Relaxed structures from a DFT study of MoO2(HCl)(NH) adsorbed on Mo/N-terminated β-Mo2N(001)

They can include metastable forms and reference structures, such as a clean host or a free molecule. Learned potentials proposed many of the starting structures, and made any amorphous part.

A slab (ClH2Mo73N37O2), relaxed in rev-vdW-DF2 with the first 72 atoms held:
115
Lattice="12.0037 0 0 -3.0009 9.0027 0 0 0 27.5" pbc="T T F"
Mo 1.511 1.5 6
Mo 7.512 1.5 6
Mo -1.49 4.501 6
Mo 4.511 4.501 6
Mo 1.51 7.502 6
Mo 7.512 7.502 6
N 0.01 0 6.094
N 6.012 0 6.094
N 3.011 3.001 6.094
N 9.013 3.001 6.094
N 0.01 6.002 6.094
N 6.012 6.002 6.094
Mo 4.511 1.5 6.189
Mo 10.513 1.5 6.189
Mo 1.511 4.501 6.189
Mo 7.512 4.501 6.189
Mo -1.49 7.502 6.189
Mo 4.511 7.502 6.189
Mo 3.011 0 7.997
Mo 9.013 0 7.997
Mo 0.01 3.001 7.997
Mo 6.012 3.001 7.997
Mo 3.011 6.002 7.997
Mo 9.013 6.002 7.997
N 1.511 1.5 8.091
N 7.512 1.5 8.091
N -1.49 4.501 8.091
N 4.511 4.501 8.091
N 1.51 7.502 8.091
N 7.512 7.502 8.091
Mo 0.01 0 8.185
Mo 6.012 0 8.185
Mo 3.011 3.001 8.185
Mo 9.013 3.001 8.185
Mo 0.01 6.002 8.185
Mo 6.012 6.002 8.185
Mo 4.511 1.5 9.993
Mo 10.513 1.5 9.993
Mo 1.511 4.501 9.993
Mo 7.512 4.501 9.993
Mo -1.49 7.502 9.993
Mo 4.511 7.502 9.993
N 3.011 0 10.088
N 9.013 0 10.088
N 0.01 3.001 10.088
N 6.012 3.001 10.088
N 3.011 6.002 10.088
N 9.013 6.002 10.088
Mo 1.511 1.5 10.182
Mo 7.512 1.5 10.182
Mo -1.49 4.501 10.182
Mo 4.511 4.501 10.182
Mo 1.51 7.502 10.182
Mo 7.512 7.502 10.182
Mo 0.01 0 11.99
Mo 6.012 0 11.99
Mo 3.011 3.001 11.99
Mo 9.013 3.001 11.99
Mo 0.01 6.002 11.99
Mo 6.012 6.002 11.99
N 4.511 1.5 12.084
N 10.513 1.5 12.084
N 1.511 4.501 12.084
N 7.512 4.501 12.084
N -1.49 7.502 12.084
N 4.511 7.502 12.084
Mo 3.011 0 12.178
Mo 9.013 0 12.178
Mo 0.01 3.001 12.178
Mo 6.012 3.001 12.178
Mo 3.011 6.002 12.178
Mo 9.013 6.002 12.178
N 6.009 0.005 14.04
N 9.029 2.996 14.041
N 0.006 6.003 14.048
N 6.017 6.001 14.036
N 0.014 0.001 14.051
Mo 7.504 1.494 14.087
N 3.002 3.021 14.054
Mo 1.525 7.511 14.117
Mo 7.501 7.482 14.13
Mo 1.508 1.502 14.158
Mo 4.51 1.515 14.25
Mo 10.55 1.526 14.246
Mo -1.481 4.496 14.156
Mo 4.52 4.537 14.17
Mo 1.482 4.477 14.254
Mo 7.507 4.486 14.254
Mo -1.494 7.499 14.258
Mo 4.504 7.507 14.259
Mo 0.049 0.009 16.043
Mo 0.012 2.995 15.967
Mo 3.011 2.952 16.041
Mo 6.018 2.993 15.956
Mo 9.018 3.042 16.032
Mo -0.036 5.981 16.042
Mo 9.026 6.003 15.969
Mo -0.001 8.995 15.966
Mo 3.019 6.023 16.089
Mo 5.931 6.032 16.141
Mo 6 8.972 16.078
N 7.515 1.559 16.2
N 1.443 7.497 16.216
N 7.582 7.467 16.236
Mo 3.05 8.944 16.196
N 4.504 4.438 16.28
N 1.505 1.503 16.358
N -1.481 4.481 16.356
Mo 4.574 7.676 18.044
O 5.955 8.889 18.07
O 5.906 6.063 18.241
N 3.079 8.876 18.178
H 5.516 5.261 18.635
Cl 2.902 5.846 18.587
H 5.419 0.097 18.927

A slab (ClH2Mo73N37O2), relaxed in rev-vdW-DF2 with the first 72 atoms held:
115
Lattice="12.0037 0 0 -3.0009 9.0027 0 0 0 27.5" pbc="T T F"
Mo 1.511 1.5 6
Mo 7.512 1.5 6
Mo -1.49 4.501 6
Mo 4.511 4.501 6
Mo 1.51 7.502 6
Mo 7.512 7.502 6
N 0.01 0 6.094
N 6.012 0 6.094
N 3.011 3.001 6.094
N 9.013 3.001 6.094
N 0.01 6.002 6.094
N 6.012 6.002 6.094
Mo 4.511 1.5 6.189
Mo 10.513 1.5 6.189
Mo 1.511 4.501 6.189
Mo 7.512 4.501 6.189
Mo -1.49 7.502 6.189
Mo 4.511 7.502 6.189
Mo 3.011 0 7.997
Mo 9.013 0 7.997
Mo 0.01 3.001 7.997
Mo 6.012 3.001 7.997
Mo 3.011 6.002 7.997
Mo 9.013 6.002 7.997
N 1.511 1.5 8.091
N 7.512 1.5 8.091
N -1.49 4.501 8.091
N 4.511 4.501 8.091
N 1.51 7.502 8.091
N 7.512 7.502 8.091
Mo 0.01 0 8.185
Mo 6.012 0 8.185
Mo 3.011 3.001 8.185
Mo 9.013 3.001 8.185
Mo 0.01 6.002 8.185
Mo 6.012 6.002 8.185
Mo 4.511 1.5 9.993
Mo 10.513 1.5 9.993
Mo 1.511 4.501 9.993
Mo 7.512 4.501 9.993
Mo -1.49 7.502 9.993
Mo 4.511 7.502 9.993
N 3.011 0 10.088
N 9.013 0 10.088
N 0.01 3.001 10.088
N 6.012 3.001 10.088
N 3.011 6.002 10.088
N 9.013 6.002 10.088
Mo 1.511 1.5 10.182
Mo 7.512 1.5 10.182
Mo -1.49 4.501 10.182
Mo 4.511 4.501 10.182
Mo 1.51 7.502 10.182
Mo 7.512 7.502 10.182
Mo 0.01 0 11.99
Mo 6.012 0 11.99
Mo 3.011 3.001 11.99
Mo 9.013 3.001 11.99
Mo 0.01 6.002 11.99
Mo 6.012 6.002 11.99
N 4.511 1.5 12.084
N 10.513 1.5 12.084
N 1.511 4.501 12.084
N 7.512 4.501 12.084
N -1.49 7.502 12.084
N 4.511 7.502 12.084
Mo 3.011 0 12.178
Mo 9.013 0 12.178
Mo 0.01 3.001 12.178
Mo 6.012 3.001 12.178
Mo 3.011 6.002 12.178
Mo 9.013 6.002 12.178
N 0.015 0.003 14.043
N 6.006 0.003 14.041
N 2.995 3.005 14.046
N 9.026 2.99 14.043
N 6.014 5.996 14.049
Mo 7.492 1.494 14.117
Mo 4.508 4.523 14.11
N 0.006 6.002 14.056
Mo 1.536 7.508 14.145
Mo 7.509 7.485 14.096
Mo 1.51 1.504 14.163
Mo 10.563 1.541 14.238
Mo -1.48 4.492 14.159
Mo 4.524 1.512 14.262
Mo 1.487 4.488 14.258
Mo 7.502 4.494 14.26
Mo -1.489 7.504 14.256
Mo 4.497 7.485 14.258
Mo 0.056 0.008 16.038
Mo 9.028 0.002 16.045
Mo 0.018 2.999 15.973
Mo 3.005 2.97 16.038
Mo 6.014 3.008 15.957
Mo 9.012 3.05 16.032
Mo 3.038 6.039 16.005
Mo 9.026 6.006 15.966
Mo 0.009 8.996 15.966
Mo -0.027 5.99 16.05
N 7.494 1.573 16.225
N 4.475 4.469 16.218
Mo 5.903 6.051 16.226
N 7.592 7.477 16.205
Mo 3.047 8.909 16.191
N 1.46 7.48 16.263
N 1.516 1.502 16.351
N -1.479 4.484 16.35
O 9.119 0.085 18.045
Mo 4.753 7.805 18.036
N 5.618 6.09 18.231
O 3.122 8.692 18.203
H 5.723 5.379 18.959
H 9.111 0.073 19.879
Cl 5.399 8.457 20.81

A slab (ClH2Mo73N37O2), relaxed in rev-vdW-DF2 with the first 72 atoms held:
115
Lattice="12.0037 0 0 -3.0009 9.0027 0 0 0 27.5" pbc="T T F"
Mo 1.511 1.5 6
Mo 7.512 1.5 6
Mo -1.49 4.501 6
Mo 4.511 4.501 6
Mo 1.51 7.502 6
Mo 7.512 7.502 6
N 0.01 0 6.094
N 6.012 0 6.094
N 3.011 3.001 6.094
N 9.013 3.001 6.094
N 0.01 6.002 6.094
N 6.012 6.002 6.094
Mo 4.511 1.5 6.189
Mo 10.513 1.5 6.189
Mo 1.511 4.501 6.189
Mo 7.512 4.501 6.189
Mo -1.49 7.502 6.189
Mo 4.511 7.502 6.189
Mo 3.011 0 7.997
Mo 9.013 0 7.997
Mo 0.01 3.001 7.997
Mo 6.012 3.001 7.997
Mo 3.011 6.002 7.997
Mo 9.013 6.002 7.997
N 1.511 1.5 8.091
N 7.512 1.5 8.091
N -1.49 4.501 8.091
N 4.511 4.501 8.091
N 1.51 7.502 8.091
N 7.512 7.502 8.091
Mo 0.01 0 8.185
Mo 6.012 0 8.185
Mo 3.011 3.001 8.185
Mo 9.013 3.001 8.185
Mo 0.01 6.002 8.185
Mo 6.012 6.002 8.185
Mo 4.511 1.5 9.993
Mo 10.513 1.5 9.993
Mo 1.511 4.501 9.993
Mo 7.512 4.501 9.993
Mo -1.49 7.502 9.993
Mo 4.511 7.502 9.993
N 3.011 0 10.088
N 9.013 0 10.088
N 0.01 3.001 10.088
N 6.012 3.001 10.088
N 3.011 6.002 10.088
N 9.013 6.002 10.088
Mo 1.511 1.5 10.182
Mo 7.512 1.5 10.182
Mo -1.49 4.501 10.182
Mo 4.511 4.501 10.182
Mo 1.51 7.502 10.182
Mo 7.512 7.502 10.182
Mo 0.01 0 11.99
Mo 6.012 0 11.99
Mo 3.011 3.001 11.99
Mo 9.013 3.001 11.99
Mo 0.01 6.002 11.99
Mo 6.012 6.002 11.99
N 4.511 1.5 12.084
N 10.513 1.5 12.084
N 1.511 4.501 12.084
N 7.512 4.501 12.084
N -1.49 7.502 12.084
N 4.511 7.502 12.084
Mo 3.011 0 12.178
Mo 9.013 0 12.178
Mo 0.01 3.001 12.178
Mo 6.012 3.001 12.178
Mo 3.011 6.002 12.178
Mo 9.013 6.002 12.178
N 5.999 -0.001 14.049
N 0.006 5.983 14.015
N 6.012 5.997 14.043
Mo 7.522 7.496 14.047
N 0.009 0.007 14.07
N 3.019 2.987 14.061
N 9.006 2.999 14.059
Mo -1.474 4.509 14.126
Mo 1.482 7.499 14.117
Mo 1.497 1.468 14.206
Mo 4.562 1.545 14.239
Mo 7.487 1.533 14.161
Mo 4.523 4.503 14.164
Mo -1.499 7.468 14.247
Mo 4.507 7.506 14.245
Mo 10.562 1.52 14.286
Mo 1.504 4.478 14.264
Mo 7.493 4.492 14.259
Mo 8.979 0.036 15.941
Mo 6.099 0.008 16.041
Mo -0.003 3.007 16.003
Mo 3.001 3.023 16.046
Mo 6.003 3.011 15.979
Mo 9.023 2.984 16.048
Mo 3.033 6.013 15.959
Mo 5.931 5.971 16.041
Mo 3.045 0.017 16.101
Mo 0.009 5.998 16.114
Mo 9.037 6.13 16.081
N 7.352 7.535 16.091
N 1.603 7.51 16.211
Mo -2.892 8.852 16.163
N 1.474 1.572 16.344
N 10.48 4.507 16.269
N 7.502 1.555 16.359
N 4.486 4.471 16.367
N 9.124 7.399 17.82
O 3.322 0.193 18.173
O -0.056 6.13 18.182
Mo -0.995 7.654 18.184
H 8.336 7.489 18.474
H 3.116 0.97 18.729
Cl -1.586 8.549 20.292

A slab (ClH2Mo73N37O2), relaxed in rev-vdW-DF2 with the first 72 atoms held:
115
Lattice="12.0037 0 0 -3.0009 9.0027 0 0 0 27.5" pbc="T T F"
Mo 1.511 1.5 6
Mo 7.512 1.5 6
Mo -1.49 4.501 6
Mo 4.511 4.501 6
Mo 1.51 7.502 6
Mo 7.512 7.502 6
N 0.01 0 6.094
N 6.012 0 6.094
N 3.011 3.001 6.094
N 9.013 3.001 6.094
N 0.01 6.002 6.094
N 6.012 6.002 6.094
Mo 4.511 1.5 6.189
Mo 10.513 1.5 6.189
Mo 1.511 4.501 6.189
Mo 7.512 4.501 6.189
Mo -1.49 7.502 6.189
Mo 4.511 7.502 6.189
Mo 3.011 0 7.997
Mo 9.013 0 7.997
Mo 0.01 3.001 7.997
Mo 6.012 3.001 7.997
Mo 3.011 6.002 7.997
Mo 9.013 6.002 7.997
N 1.511 1.5 8.091
N 7.512 1.5 8.091
N -1.49 4.501 8.091
N 4.511 4.501 8.091
N 1.51 7.502 8.091
N 7.512 7.502 8.091
Mo 0.01 0 8.185
Mo 6.012 0 8.185
Mo 3.011 3.001 8.185
Mo 9.013 3.001 8.185
Mo 0.01 6.002 8.185
Mo 6.012 6.002 8.185
Mo 4.511 1.5 9.993
Mo 10.513 1.5 9.993
Mo 1.511 4.501 9.993
Mo 7.512 4.501 9.993
Mo -1.49 7.502 9.993
Mo 4.511 7.502 9.993
N 3.011 0 10.088
N 9.013 0 10.088
N 0.01 3.001 10.088
N 6.012 3.001 10.088
N 3.011 6.002 10.088
N 9.013 6.002 10.088
Mo 1.511 1.5 10.182
Mo 7.512 1.5 10.182
Mo -1.49 4.501 10.182
Mo 4.511 4.501 10.182
Mo 1.51 7.502 10.182
Mo 7.512 7.502 10.182
Mo 0.01 0 11.99
Mo 6.012 0 11.99
Mo 3.011 3.001 11.99
Mo 9.013 3.001 11.99
Mo 0.01 6.002 11.99
Mo 6.012 6.002 11.99
N 4.511 1.5 12.084
N 10.513 1.5 12.084
N 1.511 4.501 12.084
N 7.512 4.501 12.084
N -1.49 7.502 12.084
N 4.511 7.502 12.084
Mo 3.011 0 12.178
Mo 9.013 0 12.178
Mo 0.01 3.001 12.178
Mo 6.012 3.001 12.178
Mo 3.011 6.002 12.178
Mo 9.013 6.002 12.178
N 9.009 3.008 14.032
N 0.024 5.992 14.043
N -2.986 9.001 14.029
N 6.011 0.002 14.051
Mo 1.497 1.474 14.14
Mo 7.53 1.517 14.134
N 3.014 2.999 14.053
Mo 10.5 4.492 14.112
N 6.003 6.022 14.053
Mo 1.551 4.53 14.247
Mo 4.51 4.503 14.159
Mo 1.522 7.494 14.153
Mo 7.528 7.54 14.168
Mo 4.511 1.501 14.257
Mo 10.507 1.509 14.265
Mo 7.512 4.52 14.254
Mo -1.492 7.486 14.255
Mo 4.484 7.482 14.255
Mo 3.033 0 15.968
Mo 3.05 3.013 16.045
Mo 5.999 2.995 15.97
Mo 0.017 6.048 16.033
Mo 3.014 5.998 15.968
Mo 6.01 5.962 16.04
Mo 9.021 6 15.963
Mo 2.968 8.991 16.043
Mo 9.026 0.022 16.084
Mo 0.001 2.968 16.077
Mo 11.944 0.043 16.155
N 7.442 1.504 16.237
Mo 9.046 2.944 16.175
N -1.488 4.563 16.225
N 1.586 1.468 16.251
N 7.511 7.444 16.276
N 4.507 4.51 16.359
N 1.525 7.485 16.356
Mo 10.545 1.687 18.016
O -0.068 2.87 18.083
O 9.107 2.881 18.149
N 11.938 0.046 18.302
Cl 5.882 8.868 18.557
H 8.591 8.193 18.744
H 0.816 0.312 18.751

A slab (ClH2Mo73N37O2), relaxed in rev-vdW-DF2 with the first 72 atoms held:
115
Lattice="12.0037 0 0 -3.0009 9.0027 0 0 0 27.5" pbc="T T F"
Mo 1.511 1.5 6
Mo 7.512 1.5 6
Mo -1.49 4.501 6
Mo 4.511 4.501 6
Mo 1.51 7.502 6
Mo 7.512 7.502 6
N 0.01 0 6.094
N 6.012 0 6.094
N 3.011 3.001 6.094
N 9.013 3.001 6.094
N 0.01 6.002 6.094
N 6.012 6.002 6.094
Mo 4.511 1.5 6.189
Mo 10.513 1.5 6.189
Mo 1.511 4.501 6.189
Mo 7.512 4.501 6.189
Mo -1.49 7.502 6.189
Mo 4.511 7.502 6.189
Mo 3.011 0 7.997
Mo 9.013 0 7.997
Mo 0.01 3.001 7.997
Mo 6.012 3.001 7.997
Mo 3.011 6.002 7.997
Mo 9.013 6.002 7.997
N 1.511 1.5 8.091
N 7.512 1.5 8.091
N -1.49 4.501 8.091
N 4.511 4.501 8.091
N 1.51 7.502 8.091
N 7.512 7.502 8.091
Mo 0.01 0 8.185
Mo 6.012 0 8.185
Mo 3.011 3.001 8.185
Mo 9.013 3.001 8.185
Mo 0.01 6.002 8.185
Mo 6.012 6.002 8.185
Mo 4.511 1.5 9.993
Mo 10.513 1.5 9.993
Mo 1.511 4.501 9.993
Mo 7.512 4.501 9.993
Mo -1.49 7.502 9.993
Mo 4.511 7.502 9.993
N 3.011 0 10.088
N 9.013 0 10.088
N 0.01 3.001 10.088
N 6.012 3.001 10.088
N 3.011 6.002 10.088
N 9.013 6.002 10.088
Mo 1.511 1.5 10.182
Mo 7.512 1.5 10.182
Mo -1.49 4.501 10.182
Mo 4.511 4.501 10.182
Mo 1.51 7.502 10.182
Mo 7.512 7.502 10.182
Mo 0.01 0 11.99
Mo 6.012 0 11.99
Mo 3.011 3.001 11.99
Mo 9.013 3.001 11.99
Mo 0.01 6.002 11.99
Mo 6.012 6.002 11.99
N 4.511 1.5 12.084
N 10.513 1.5 12.084
N 1.511 4.501 12.084
N 7.512 4.501 12.084
N -1.49 7.502 12.084
N 4.511 7.502 12.084
Mo 3.011 0 12.178
Mo 9.013 0 12.178
Mo 0.01 3.001 12.178
Mo 6.012 3.001 12.178
Mo 3.011 6.002 12.178
Mo 9.013 6.002 12.178
N 6.009 0.006 14.049
N 2.997 3.012 14.043
N 9.029 2.997 14.046
N 0.006 5.999 14.043
N 6.018 5.999 14.041
N 0.014 -0.001 14.055
Mo 7.515 1.479 14.111
Mo 4.532 4.508 14.119
Mo 1.514 7.52 14.094
Mo 7.487 7.497 14.143
Mo 1.499 1.51 14.159
Mo -1.489 4.498 14.163
Mo 1.46 4.46 14.238
Mo 4.522 1.508 14.26
Mo 10.537 1.513 14.258
Mo 7.5 4.49 14.262
Mo -1.492 7.5 14.256
Mo 4.527 7.519 14.257
Mo 0.048 0.011 16.05
Mo 0.002 3.002 15.973
Mo 3.013 2.953 16.032
Mo 6.009 2.993 15.958
Mo 9.018 3.032 16.038
Mo -0.037 5.994 16.038
Mo 2.994 5.999 16.045
Mo 9.013 6.008 15.966
Mo -0.002 8.998 15.964
Mo 5.986 8.964 16.005
N 7.549 1.532 16.22
N 4.53 4.429 16.227
Mo 5.973 6.093 16.191
N 1.432 7.528 16.202
Mo 3.122 8.954 16.226
N 1.5 1.518 16.35
N 7.562 7.524 16.261
N -1.497 4.5 16.351
O 2.902 5.914 18.045
Mo 4.269 7.197 18.036
O 5.901 6.313 18.202
N 3.406 8.913 18.232
H 6.31 0.624 18.959
H 2.919 5.919 19.848
Cl 3.611 6.525 20.805
